Relaxed structures from a DFT study of the aqueous cleavage of the Zn-O bond of Zn(OH)(H2O)2-OSn(OH)3 (a cluster model of an oxide of In, Ga, Zn or Sn, such as IGZO or ITO) by HCl; 3 further explicit waters, its parts already together

They can include metastable forms and fragments. Learned potentials proposed many of the starting structures.

The reactants' complex (1 Cl, 15 H, 10 O, 1 Sn and 1 Zn atoms, singlet), relaxed in B3LYP-D4 in a continuum of water:
28
pbc="F F F"
O 1.185 3.185 1.154
Sn 0.86 1.958 -0.4
O -1.075 1.67 -0.988
O 1.243 3.417 -1.763
O 0.57 0.309 0.881
Zn -0.157 -1.458 0.226
O 1.447 -1.771 -1.093
O 0.205 -3.317 1.02
O -1.799 -1.305 1.543
Cl 3.124 -3.892 0.433
O 2.24 0.761 -1.255
O -1.374 -0.948 -1.387
O -2.832 1.093 1.015
H 1.111 2.72 2.003
H -1.347 2.313 -1.664
H 0.799 4.246 -1.523
H 2.131 -2.365 -0.699
H 1.159 -3.603 0.928
H -0.025 -3.413 1.958
H -2.252 -0.424 1.399
H -2.48 -1.984 1.418
H 0.095 0.574 1.685
H 1.869 -0.877 -1.233
H 2.592 1.148 -2.073
H -1.362 0.051 -1.39
H -0.992 -1.218 -2.238
H -2.214 1.397 0.303
H -2.724 1.731 1.738

The products' complex (1 Cl, 15 H, 10 O, 1 Sn and 1 Zn atoms, singlet), relaxed in B3LYP-D4 in a continuum of water:
28
pbc="F F F"
O 1.07 -3.861 0.271
Sn 0.423 -1.965 0.192
O -1.598 -1.745 0.343
O 0.241 -1.762 -1.85
O 1.878 -0.547 0.092
Zn -0.857 1.815 1.365
O 1.034 1.883 0.679
O -1.928 0.849 -0.045
O -0.809 0.452 2.859
Cl -1.67 3.808 1.974
O 0.461 -1.72 2.242
O 0.932 2.874 -1.805
O -0.625 0.717 -2.41
H 1.168 -4.23 -0.622
H -1.893 -1.947 1.247
H -0.419 -2.378 -2.207
H 1.066 2.334 -0.21
H -1.911 -0.139 0.134
H -1.519 0.921 -0.948
H -0.281 -0.398 2.658
H -0.483 0.792 3.707
H 2.195 -0.453 -0.822
H 1.378 0.955 0.498
H 1.368 -1.701 2.585
H 1.776 2.869 -2.281
H 0.428 2.097 -2.152
H -0.285 -0.213 -2.266
H -1.139 0.693 -3.231

An intermediate (1 Cl, 15 H, 10 O, 1 Sn and 1 Zn atoms, singlet), relaxed in B3LYP-D4 in a continuum of water:
28
pbc="F F F"
O -2.829 -0.176 -2.727
Sn -1.537 -0.05 -1.2
O -2.748 1.031 0.064
O -0.003 -0.85 -2.297
O -0.313 1.612 -1.131
Zn 1.543 1.598 -0.316
O -1.304 1.785 2.215
O -1.422 -1.634 0.064
O 1.146 0.954 1.559
Cl 2.634 3.544 -0.408
O 0.838 -1.72 1.501
O 3.253 -1.838 0.249
O 2.278 0.055 -1.374
H -3.679 0.226 -2.485
H -3.549 0.539 0.305
H -0.079 -1.815 -2.362
H -1.878 1.534 1.44
H -2.121 -1.582 0.736
H 2.71 -0.646 -0.811
H 0.248 1.297 1.84
H 1.069 -0.037 1.604
H 0.647 -2.177 2.334
H -1.371 2.75 2.282
H -0.003 -1.755 0.963
H 3.409 -2.685 -0.196
H 2.399 -1.948 0.733
H 1.47 -0.386 -1.785
H -0.81 2.376 -0.795
